Relaxed structures from a DFT study of these cases:
- an O vacancy with added 2 H near the interface of amorphous HfO2 on amorphous In3GaZn2O8
- an O vacancy near the interface of amorphous HfO2 on amorphous In3GaZn2O8

They can include metastable forms and reference structures, such as a clean host or a free molecule. Learned potentials proposed many of the starting structures, and made any amorphous part.

A periodic cell (Ga10H2Hf40In30O159Zn20, charge +3, net moment 1 μB), relaxed in r2SCAN:
261
Lattice="11 0 0 0 11 0 0 0 26.6804" pbc="T T T"
In 1.751 9.231 0.277
O 4.411 5.725 0.355
O 5.114 10.979 0.498
Ga 0.856 4.064 0.743
O 3.502 8.246 0.739
In 9.655 1.813 0.937
O 10.522 5.366 0.905
Zn 5.082 1.841 1.072
O 0.448 7.748 1.138
O 7.03 5.289 1.422
Zn 6.933 7.372 1.43
O 7.437 9.645 1.494
O 8.883 7.327 1.591
In 9.64 9.371 1.79
O 0.617 2.59 1.915
O 1.974 5.056 1.948
O 0.725 10.181 1.908
In 1.899 0.926 1.986
In 4.877 9.499 1.955
In 3.671 6.508 2.113
Zn 7.251 0.411 2.276
In 8.909 5.237 2.323
O 9.279 0.383 2.443
O 3.597 2.124 2.42
O 6.449 2.272 2.443
Zn 5.906 4.115 2.414
Ga 0.757 6.427 2.426
O 9.183 3.18 2.739
O 5.409 7.607 2.756
O 3.146 10.391 2.957
Zn 3.03 3.784 3.22
O 2.13 7.295 3.365
O 4.603 5.013 3.474
O 5.771 10.713 3.526
O 10.53 5.869 3.672
In 1.558 9.224 3.71
Zn 4.234 0.861 3.853
Zn 7.752 2.467 3.876
O 10.298 9.059 3.906
In 0.003 3.335 3.972
O 7.921 5.598 4.23
O 0.731 1.234 4.28
In 9.968 0.106 4.477
In 5.794 6.571 4.617
In 9.26 7.35 4.639
O 1.858 3.924 4.717
O 8.015 0.701 4.797
O 7.309 8.065 4.887
In 6.622 9.912 5.239
O 3.579 1.282 5.574
O 6.986 3.108 5.585
O 9.753 3.581 5.649
O 3.883 6.964 5.696
Ga 8.077 4.623 5.827
O 1.887 9.428 5.796
In 2.598 5.316 6.04
In 1.598 0.949 6.214
O 6.353 5.518 6.327
O 10.636 10.981 6.523
O 9.949 7.795 6.567
Ga 3.367 8.502 6.556
O 4.848 9.672 6.572
In 7.656 1.435 6.741
Zn 5.422 3.588 6.757
Ga 4.362 0.432 7.016
Zn 0.283 9.126 6.955
O 7.57 10.36 7.04
O 0.966 5.472 7.31
O 3.736 4.236 7.378
O 5.679 1.587 7.513
In 10.678 3.86 7.57
O 8.811 5.151 7.564
O 0.831 2.119 7.928
O 2.819 0.282 8.001
Ga 9.221 6.921 7.956
O 8.936 2.228 8.122
Zn 6.174 6.137 8.066
O 2.696 8.055 8.234
In 10.288 0.591 8.543
O 6.153 4.051 8.665
O 7.567 7.451 8.713
Zn 1.439 6.615 8.78
In 7.035 9.487 8.79
O 0.39 9.714 8.918
Zn 2.176 1.899 9.335
In 8.094 3.834 9.309
O 10.52 7.042 9.336
In 4.145 4.484 9.431
Zn 5.766 1.9 9.495
In 2.465 9.79 9.515
O 8.921 10.062 9.586
O 5.242 6.396 9.744
O 10.124 4.254 9.83
O 6.336 0.069 9.94
O 3.98 2.458 9.911
O 2.552 5.699 10.177
Ga 10.24 8.826 10.194
O 4.354 9.315 10.407
O 10.132 1.264 10.549
O 7.304 2.479 10.731
O 2.223 0.436 10.787
Ga 9.779 5.899 10.83
In 3.723 7.38 10.839
In 8.177 0.568 10.97
O 7.929 5.226 11.039
In 6.898 7.027 11.008
O 1.601 2.983 11.146
O 1.846 8.285 11.06
O 9.096 7.601 11.265
O 6.88 9.012 11.531
Ga 5.462 10.264 11.521
In 10.575 3.033 11.623
Zn 0.57 0.302 11.691
In 3.465 1.905 11.948
O 10.611 9.617 11.932
In 1.994 4.824 12.05
O 3.965 4.072 12.145
Zn 7.182 3.683 12.218
O 10.844 5.289 12.218
O 5.391 1.014 12.339
O 5.064 6.827 12.482
O 8.012 0.001 12.962
O 8.893 3.117 13.048
In 1.102 8.407 12.96
In 8.811 8.882 12.954
O 10.926 1.407 13.099
Ga 4.818 5.173 13.297
O 2.128 6.489 13.486
O 5.05 9.884 13.546
O 2.598 1.008 13.65
H 9.05 3.824 13.698
O 6.347 4.289 13.792
O 10.452 7.597 13.938
Zn 5.681 8.094 13.898
O 1.139 3.899 13.967
O 7.522 7.73 14.015
Zn 9.262 1.294 14.096
Hf 6.239 0.455 14.242
Hf 0.134 5.727 14.309
Zn 3.323 10.382 14.382
Hf 1.132 2.018 14.685
O 2.17 8.801 14.745
O 4.169 5.294 15.042
O 5.169 1.964 15.127
O 9.393 5.185 15.151
O 8.007 0.515 15.363
Zn 7.998 6.615 15.427
Hf 3.043 6.986 15.406
O 10.295 2.348 15.539
O 0.428 10.913 15.574
O 4.808 7.986 15.658
Hf 5.729 3.932 15.8
H 10.578 0.097 16.014
O 1.267 6.063 15.991
O 5.767 10.72 16.14
O 2.403 2.341 16.247
O 3.079 10.708 16.338
O 7.424 2.856 16.409
O 6.737 5.514 16.455
Hf 9.258 3.709 16.574
Hf 1.458 9.655 16.847
Hf 4.31 1.203 16.881
O 7.677 7.915 17.008
Hf 5.817 8.905 17.175
Hf 7.782 0.91 17.302
O 4.562 3.421 17.362
O 2.552 7.84 17.36
O 10.803 8.197 17.423
O 0.173 4.151 17.573
O 9.517 10.723 17.651
Hf 2.063 3.309 17.932
Hf 0.87 6.518 17.965
O 8.768 4.859 18.134
O 9.234 2.151 18.218
O 5.939 1.277 18.288
Hf 9.04 8.807 18.338
Hf 7.096 6.053 18.391
O 5.363 7.396 18.47
O 4.534 9.885 18.526
O 7.243 10.042 18.459
O 1.308 10.639 18.556
O 3.358 1.842 18.701
O 2.274 5.152 18.817
O 0.883 2.144 19.107
Hf 10.485 0.578 19.28
O 6.047 4.767 19.332
Hf 5.246 2.99 19.477
Hf 10.131 3.723 19.475
O 8.386 7.236 19.52
Hf 3.73 8.152 19.5
O 10.75 5.866 19.591
O 1.563 7.668 19.747
O 10.059 9.49 19.976
Hf 5.931 10.719 20.03
Hf 2.519 0.671 20.16
O 6.848 2.386 20.489
O 4.538 1.026 20.742
O 9.833 1.97 20.701
O 8.711 4.52 20.672
Hf 1.598 5.732 20.786
O 3.679 6.565 20.753
O 2.733 9.703 20.775
O 5.109 9.04 20.927
O 0.632 0.187 21.042
O 0.522 3.972 21.075
O 4.317 3.689 21.167
Hf 9.327 6.347 21.191
Hf 0.718 9.072 21.236
O 7.388 10.621 21.338
O 2.307 1.925 21.753
O 0.163 6.966 21.912
Hf 7.543 3.442 21.974
Hf 0.305 2.112 22.146
O 8.058 7.604 22.111
Hf 4.473 5.475 22.31
O 6.477 5.171 22.39
O 2.309 5.605 22.639
Hf 3.93 9.122 22.648
Hf 4.181 2.138 22.684
Hf 8.23 9.521 22.677
O 1.989 8.554 22.848
O 10.251 9.381 22.793
O 4.224 0.021 23.123
O 8.924 5.354 23.064
O 6.238 2.337 23.225
O 8.969 2.592 23.25
O 4.851 7.362 23.303
O 0.624 0.655 23.737
O 4.088 4.019 23.669
O 0.489 3.24 23.835
Hf 7.308 6.574 23.827
Hf 1.391 6.87 23.904
O 8.656 10.913 24.237
O 7.307 8.636 24.278
O 3.24 1.809 24.569
Hf 9.769 4.194 24.553
Hf 7.562 1.682 24.671
Hf 10.529 10.23 24.714
O 6.166 0.175 24.907
O 10.969 5.888 24.93
O 3.776 9.178 24.868
O 5.791 5.771 24.994
O 2.839 6.296 25.113
Hf 4.16 0.103 25.274
Hf 1.216 1.869 25.29
O 0.611 8.484 25.257
O 8.074 3.495 25.459
O 8.448 6.232 25.491
Hf 3.89 4.301 25.64
Hf 4.538 7.364 25.615
Hf 7.302 9.887 26.095
O 10.883 0.536 26.212
O 10.629 3.098 26.197
O 9.31 9.133 26.222
O 2.204 3.476 26.304
Zn 6.794 4.653 26.305
O 5.326 3.125 26.356
Hf 10.059 7.094 26.377
O 2.421 0.288 26.521
O 7.963 0.945 26.622
O 6.079 8.274 26.57

A periodic cell (Ga10H2Hf40In30O159Zn20, charge +2), relaxed in r2SCAN:
261
Lattice="11 0 0 0 11 0 0 0 26.6804" pbc="T T T"
O 4.396 5.721 0.346
In 1.751 9.248 0.303
O 5.098 10.988 0.523
Ga 0.855 4.076 0.746
O 3.504 8.245 0.732
O 10.517 5.374 0.912
In 9.644 1.829 0.964
Zn 5.074 1.861 1.079
O 0.44 7.761 1.136
O 7.016 5.292 1.432
Zn 6.932 7.392 1.446
O 7.452 9.644 1.483
O 8.882 7.333 1.594
In 9.642 9.381 1.815
O 0.578 2.615 1.912
O 0.721 10.186 1.937
O 1.958 5.036 1.993
In 4.863 9.494 1.974
In 1.857 0.945 2.057
In 3.673 6.486 2.114
Zn 7.244 0.412 2.274
In 8.891 5.254 2.34
O 3.559 2.158 2.384
Ga 0.758 6.443 2.421
O 9.254 0.396 2.481
O 6.402 2.256 2.529
Zn 5.931 4.112 2.46
O 9.128 3.188 2.762
O 5.396 7.596 2.756
O 3.139 10.395 2.964
Zn 3.029 3.776 3.307
O 2.143 7.31 3.325
O 4.597 5.005 3.483
O 5.806 10.697 3.523
O 10.532 5.886 3.669
Zn 4.302 0.887 3.768
In 1.575 9.219 3.768
O 10.299 9.079 3.914
Zn 7.74 2.424 3.975
In 10.968 3.422 3.959
O 0.681 1.299 4.226
O 7.911 5.62 4.239
In 9.954 0.125 4.522
In 5.786 6.584 4.642
In 9.254 7.366 4.666
O 1.846 3.875 4.818
O 7.297 8.094 4.834
O 8.023 0.703 4.943
In 6.651 9.938 5.293
O 3.502 1.387 5.39
O 9.804 3.719 5.647
O 7.062 3.09 5.683
O 3.885 6.912 5.738
O 1.865 9.17 5.833
Ga 8.076 4.651 5.862
In 1.55 1.362 6.168
In 2.601 5.294 6.154
O 6.308 5.503 6.328
O 4.748 9.715 6.348
O 10.728 0.083 6.504
O 9.878 7.94 6.553
Ga 3.399 8.447 6.609
Ga 4.229 0.438 6.793
Zn 5.454 3.584 6.783
In 7.603 1.412 6.993
Zn 0.292 9.188 6.97
O 7.494 10.326 7.137
O 5.527 1.575 7.351
O 3.758 4.186 7.425
O 1.002 5.633 7.393
O 8.756 5.316 7.511
In 10.601 4.059 7.622
O 2.705 0.424 7.799
O 0.843 2.351 7.903
Ga 9.068 7.107 7.938
O 9.056 2.37 8.088
Zn 6.329 6.121 8.1
O 2.966 8.124 8.428
In 10.347 0.613 8.514
O 6.25 4.046 8.693
O 7.459 7.637 8.691
O 0.553 9.774 8.864
Zn 1.343 6.72 8.958
In 6.989 9.739 9.038
Zn 5.363 1.384 9.35
O 10.344 7.089 9.269
Zn 2.087 2.101 9.362
In 2.634 10.026 9.412
O 7.181 0.898 9.502
In 8.072 3.678 9.528
In 4.287 4.493 9.451
O 4.808 10.457 9.639
O 5.269 6.434 9.724
O 9.101 10.007 9.652
O 10.16 4.348 9.763
O 3.963 2.509 9.905
O 2.636 5.649 10.152
Ga 10.521 8.822 10.259
O 10.421 1.247 10.465
In 3.671 7.432 10.575
O 2.281 0.582 10.727
O 1.266 7.86 10.745
O 7.975 5.393 10.832
Ga 9.752 6.004 10.794
In 6.955 7.139 11
In 8.493 0.536 11.062
O 6.559 9.17 11.112
O 1.586 3.045 11.191
O 8.317 2.685 11.412
O 9.142 7.742 11.374
In 10.494 3.117 11.489
O 3.431 9.19 11.614
Ga 5.072 10.216 11.55
Zn 0.716 0.46 11.812
In 3.479 2 11.943
In 2.007 4.883 12.028
O 10.862 9.741 12.045
O 5.501 1.152 12.244
O 4.002 4.111 12.152
O 10.774 5.262 12.226
O 5.194 6.886 12.434
Zn 6.832 2.85 12.576
In 1.417 8.433 12.756
O 8.123 10.772 12.966
O 10.727 1.651 13.066
In 9.155 8.877 13.133
Ga 4.925 5.251 13.223
O 2.227 6.511 13.436
O 2.462 1.01 13.545
O 5.135 10.017 13.558
O 6.367 4.254 13.754
Zn 5.719 8.168 13.838
H 7.594 2.034 13.874
O 10.711 7.668 13.933
O 1.22 3.964 13.989
O 7.586 7.846 13.982
Zn 9.201 1.267 14.175
Hf 6.423 0.447 14.289
Hf 0.157 5.761 14.287
Zn 3.339 10.45 14.325
Hf 1.08 2.103 14.656
O 2.26 8.824 14.71
O 4.266 5.345 14.999
O 5.159 1.936 15.092
O 9.463 5.333 15.249
Zn 7.972 6.657 15.365
Hf 3.097 7.012 15.364
O 8.149 0.249 15.462
O 10.246 2.411 15.516
O 0.416 10.939 15.542
O 4.876 8.029 15.621
Hf 5.729 3.908 15.736
H 10.563 0.079 15.991
O 1.349 6.068 15.971
O 2.365 2.351 16.21
O 5.848 10.781 16.199
O 3.111 10.741 16.297
O 7.421 2.763 16.375
O 6.851 5.424 16.415
Hf 9.19 3.771 16.537
Hf 1.493 9.674 16.788
Hf 4.352 1.214 16.871
O 7.68 7.897 17.011
Hf 5.841 8.92 17.167
Hf 7.809 0.875 17.327
O 4.577 3.406 17.321
O 2.583 7.868 17.345
O 10.821 8.192 17.399
O 0.163 4.161 17.55
O 9.552 10.696 17.69
Hf 2.052 3.31 17.899
Hf 0.899 6.521 17.927
O 9.254 2.135 18.215
O 8.745 4.801 18.181
O 5.954 1.275 18.324
Hf 9.068 8.786 18.336
Hf 7.099 6.049 18.357
O 5.368 7.393 18.438
O 4.547 9.888 18.52
O 7.268 10.023 18.485
O 1.338 10.636 18.523
O 3.366 1.858 18.687
O 2.284 5.146 18.799
O 0.893 2.143 19.091
Hf 10.514 0.573 19.275
O 6.029 4.781 19.302
Hf 5.251 2.997 19.468
Hf 10.133 3.707 19.452
O 8.385 7.208 19.508
Hf 3.733 8.153 19.477
O 10.761 5.868 19.569
O 1.579 7.665 19.731
O 10.077 9.451 19.986
Hf 5.942 10.716 20.031
Hf 2.538 0.669 20.14
O 6.849 2.418 20.501
O 4.545 1.023 20.74
O 9.855 1.957 20.703
O 8.746 4.503 20.7
O 3.69 6.563 20.733
Hf 1.602 5.727 20.763
O 2.748 9.699 20.763
O 5.12 9.037 20.921
O 0.656 0.177 21.031
O 0.54 3.967 21.061
O 4.322 3.69 21.164
Hf 9.338 6.344 21.176
Hf 0.734 9.064 21.229
O 7.393 10.634 21.351
O 2.319 1.919 21.744
O 0.17 6.968 21.902
Hf 7.547 3.456 21.989
Hf 0.325 2.116 22.14
O 8.076 7.61 22.106
Hf 4.471 5.481 22.297
O 6.477 5.182 22.385
O 2.313 5.615 22.623
Hf 3.943 9.127 22.642
Hf 4.187 2.14 22.683
Hf 8.247 9.525 22.676
O 2.004 8.554 22.845
O 10.267 9.391 22.8
O 4.229 0.027 23.129
O 8.922 5.36 23.073
O 6.239 2.341 23.237
O 8.966 2.594 23.264
O 4.861 7.365 23.296
O 0.631 0.662 23.746
O 4.089 4.024 23.66
O 0.491 3.244 23.833
Hf 7.309 6.581 23.823
Hf 1.392 6.874 23.896
O 7.314 8.643 24.272
O 8.656 10.915 24.252
O 3.247 1.82 24.577
Hf 9.773 4.194 24.554
Hf 7.561 1.69 24.684
Hf 10.538 10.234 24.723
O 6.165 0.183 24.93
O 10.969 5.896 24.93
O 3.79 9.183 24.864
O 5.792 5.775 24.995
O 2.843 6.296 25.097
Hf 4.156 0.107 25.287
Hf 1.214 1.871 25.304
O 0.624 8.494 25.261
O 8.073 3.506 25.466
O 8.442 6.248 25.495
Hf 3.893 4.295 25.631
Hf 4.535 7.367 25.617
Hf 7.312 9.884 26.094
O 10.873 0.544 26.225
O 10.624 3.102 26.197
O 9.318 9.138 26.225
O 2.197 3.496 26.299
Zn 6.795 4.668 26.311
O 5.335 3.125 26.353
Hf 10.056 7.102 26.379
O 2.411 0.293 26.522
O 7.957 0.96 26.645
O 6.085 8.275 26.565

A periodic cell (Ga10H2Hf40In30O159Zn20, charge +4), relaxed in r2SCAN:
261
Lattice="11 0 0 0 11 0 0 0 26.6804" pbc="T T T"
In 1.744 9.251 0.311
O 4.378 5.718 0.358
O 5.112 10.964 0.513
O 3.49 8.239 0.748
Ga 0.837 4.077 0.754
O 10.51 5.379 0.908
In 9.624 1.822 0.958
Zn 5.083 1.841 1.071
O 0.426 7.763 1.14
O 6.997 5.274 1.435
Zn 6.916 7.37 1.453
O 7.446 9.642 1.502
O 8.867 7.326 1.592
In 9.639 9.376 1.815
O 0.571 2.607 1.906
O 0.72 10.183 1.946
O 1.943 5.021 2.016
In 4.865 9.479 1.981
In 1.858 0.942 2.053
In 3.668 6.474 2.134
Zn 7.24 0.381 2.324
In 8.883 5.246 2.321
O 3.565 2.147 2.382
Ga 0.749 6.441 2.424
O 9.258 0.392 2.48
O 6.39 2.226 2.532
Zn 5.922 4.087 2.471
O 9.129 3.182 2.737
O 5.397 7.581 2.782
O 3.145 10.392 2.959
Zn 3.021 3.758 3.305
O 2.135 7.296 3.337
O 4.59 4.983 3.497
O 5.8 10.663 3.559
O 10.528 5.861 3.67
Zn 4.309 0.881 3.763
In 1.589 9.213 3.761
Zn 7.769 2.396 3.929
In 10.973 3.411 3.935
O 10.303 9.057 3.912
O 0.707 1.283 4.212
O 7.905 5.606 4.218
In 9.991 0.106 4.505
In 5.79 6.544 4.651
In 9.264 7.346 4.665
O 1.851 3.804 4.846
O 8.036 0.641 4.906
O 7.302 8.04 4.93
In 6.658 9.894 5.317
O 3.537 1.377 5.408
O 7.065 3.056 5.624
O 9.795 3.65 5.624
Ga 8.088 4.621 5.815
O 3.891 6.86 5.755
O 1.908 9.162 5.829
In 1.573 1.407 6.15
In 2.612 5.239 6.157
O 6.311 5.431 6.325
O 4.771 9.687 6.388
O 10.765 0.078 6.496
O 9.914 7.95 6.547
Ga 3.425 8.41 6.595
Zn 5.475 3.541 6.74
Ga 4.254 0.419 6.799
In 7.64 1.396 6.878
Zn 0.329 9.192 6.936
O 7.511 10.332 7.182
O 5.582 1.538 7.364
O 3.783 4.109 7.411
O 8.792 5.324 7.431
O 1.014 5.553 7.409
In 10.564 4.012 7.615
O 2.737 0.438 7.828
O 0.848 2.33 7.92
Ga 9.126 7.08 7.907
O 9.092 2.281 8.02
Zn 6.476 6.015 8.104
O 2.982 8.09 8.428
In 10.357 0.569 8.511
O 6.352 4.014 8.723
O 7.53 7.57 8.741
Zn 1.376 6.663 8.937
O 0.549 9.73 8.869
In 7.025 9.687 9.051
Zn 5.404 1.324 9.335
Zn 2.157 2.054 9.312
O 10.376 6.99 9.272
In 4.358 4.455 9.397
In 2.662 9.989 9.379
In 8.037 3.258 9.606
O 4.916 10.396 9.599
O 7.269 1.109 9.672
O 5.318 6.4 9.698
O 9.082 9.972 9.7
O 10.005 4.22 9.785
O 4.017 2.479 9.9
O 2.695 5.587 10.126
Ga 10.527 8.745 10.223
O 10.386 1.199 10.48
In 3.696 7.391 10.53
O 2.315 0.522 10.718
O 1.309 7.806 10.732
Ga 9.728 5.87 10.759
In 6.945 7.09 10.985
O 7.892 5.237 11.072
In 8.511 0.449 11.198
O 1.629 2.976 11.174
O 6.624 9.144 11.161
O 9.119 7.606 11.311
Ga 5.099 10.165 11.538
In 10.574 3.026 11.551
O 3.487 9.147 11.598
Zn 0.721 0.364 11.733
O 8.446 2.608 11.716
In 3.573 1.939 11.908
In 2.064 4.815 11.974
O 10.834 9.649 12.016
O 5.477 0.935 12.239
O 4.035 4.033 12.236
O 10.797 5.189 12.188
O 5.127 6.821 12.405
Zn 7.455 3.96 12.463
In 1.418 8.37 12.727
O 10.813 1.501 13.116
In 9.129 8.702 13.072
O 8.204 10.672 13.102
Ga 4.88 5.231 13.284
O 2.171 6.414 13.442
O 2.656 0.982 13.554
O 5.177 9.932 13.667
O 7.533 7.615 13.807
Zn 5.659 8.1 13.786
O 6.471 4.445 13.908
O 10.683 7.572 13.918
O 1.196 3.852 13.969
Hf 6.324 0.5 14.219
Hf 0.286 5.698 14.235
H 8.621 5.045 14.341
Zn 3.376 10.356 14.345
Zn 9.692 0.511 14.4
Hf 1.235 1.954 14.588
O 2.258 8.764 14.649
O 9.366 5.043 14.963
O 4.21 5.341 15.033
O 5.163 2.004 15.097
O 8.044 0.646 15.369
Hf 3.074 7.048 15.446
O 0.406 10.953 15.364
Zn 7.52 6.863 15.468
O 4.896 7.99 15.639
O 10.392 2.323 15.723
Hf 5.639 3.948 15.841
O 1.294 6.059 15.981
O 2.382 2.329 16.224
O 5.847 10.827 16.176
O 3.078 10.704 16.286
H 10.473 1.643 16.408
O 7.329 2.889 16.472
O 6.747 5.506 16.506
Hf 9.111 3.772 16.67
Hf 1.305 9.787 16.696
Hf 4.255 1.219 16.88
O 7.597 8.022 17.021
Hf 5.733 9.01 17.214
Hf 7.686 0.919 17.318
O 2.526 7.894 17.327
O 4.466 3.479 17.371
O 10.75 8.249 17.383
O 0.111 4.224 17.545
O 9.427 10.78 17.686
Hf 2.017 3.361 17.89
Hf 0.851 6.584 17.947
O 8.741 4.966 18.129
O 9.194 2.227 18.169
O 5.866 1.324 18.306
Hf 9.013 8.854 18.358
O 1.225 10.738 18.449
Hf 7.012 6.133 18.453
O 5.314 7.455 18.476
O 4.463 9.967 18.532
O 7.175 10.077 18.507
O 3.298 1.877 18.68
O 2.23 5.185 18.803
O 0.828 2.223 19.078
Hf 10.449 0.617 19.282
O 6.003 4.796 19.334
Hf 5.184 3.017 19.503
Hf 10.142 3.784 19.494
O 8.338 7.286 19.533
Hf 3.653 8.214 19.505
O 10.725 5.916 19.585
O 1.525 7.712 19.727
O 10.036 9.524 19.97
Hf 5.894 10.771 20.08
Hf 2.474 0.715 20.151
O 6.798 2.414 20.492
O 8.667 4.555 20.643
O 4.48 1.08 20.745
O 9.803 2.022 20.684
O 3.642 6.618 20.744
Hf 1.571 5.777 20.783
O 2.675 9.749 20.754
O 5.058 9.093 20.926
O 0.59 0.223 21.018
O 0.487 4.021 21.088
O 4.257 3.729 21.169
Hf 9.298 6.373 21.208
Hf 0.679 9.104 21.258
O 7.347 10.66 21.382
O 2.258 1.953 21.753
O 0.135 7.007 21.905
Hf 7.524 3.467 21.98
O 8.035 7.629 22.125
Hf 0.258 2.14 22.172
Hf 4.439 5.514 22.314
O 6.444 5.19 22.389
O 2.282 5.645 22.633
Hf 4.14 2.171 22.699
Hf 3.905 9.146 22.672
Hf 8.196 9.545 22.71
O 1.967 8.585 22.846
O 10.222 9.413 22.799
O 8.896 5.359 23.05
O 4.188 0.051 23.131
O 6.209 2.361 23.218
O 8.954 2.608 23.245
O 4.834 7.386 23.299
O 0.586 0.684 23.745
O 4.061 4.052 23.667
O 0.47 3.269 23.843
Hf 7.28 6.586 23.839
Hf 1.373 6.899 23.923
O 7.277 8.648 24.298
O 8.632 10.931 24.259
O 3.217 1.841 24.583
Hf 9.745 4.216 24.567
Hf 7.53 1.699 24.679
Hf 10.507 10.246 24.74
O 6.14 0.194 24.916
O 10.946 5.912 24.927
O 3.77 9.196 24.874
O 5.767 5.788 25.004
O 2.821 6.314 25.113
Hf 4.135 0.124 25.292
Hf 1.189 1.885 25.309
O 0.603 8.51 25.268
O 8.038 3.517 25.446
O 8.435 6.232 25.485
Hf 3.871 4.299 25.644
Hf 4.516 7.377 25.64
Hf 7.274 9.904 26.12
O 10.862 0.545 26.234
O 10.594 3.106 26.197
O 9.289 9.144 26.229
O 5.311 3.113 26.344
O 2.171 3.505 26.301
Zn 6.761 4.658 26.316
Hf 10.036 7.113 26.384
O 2.401 0.303 26.529
O 7.934 0.969 26.635
O 6.064 8.275 26.595
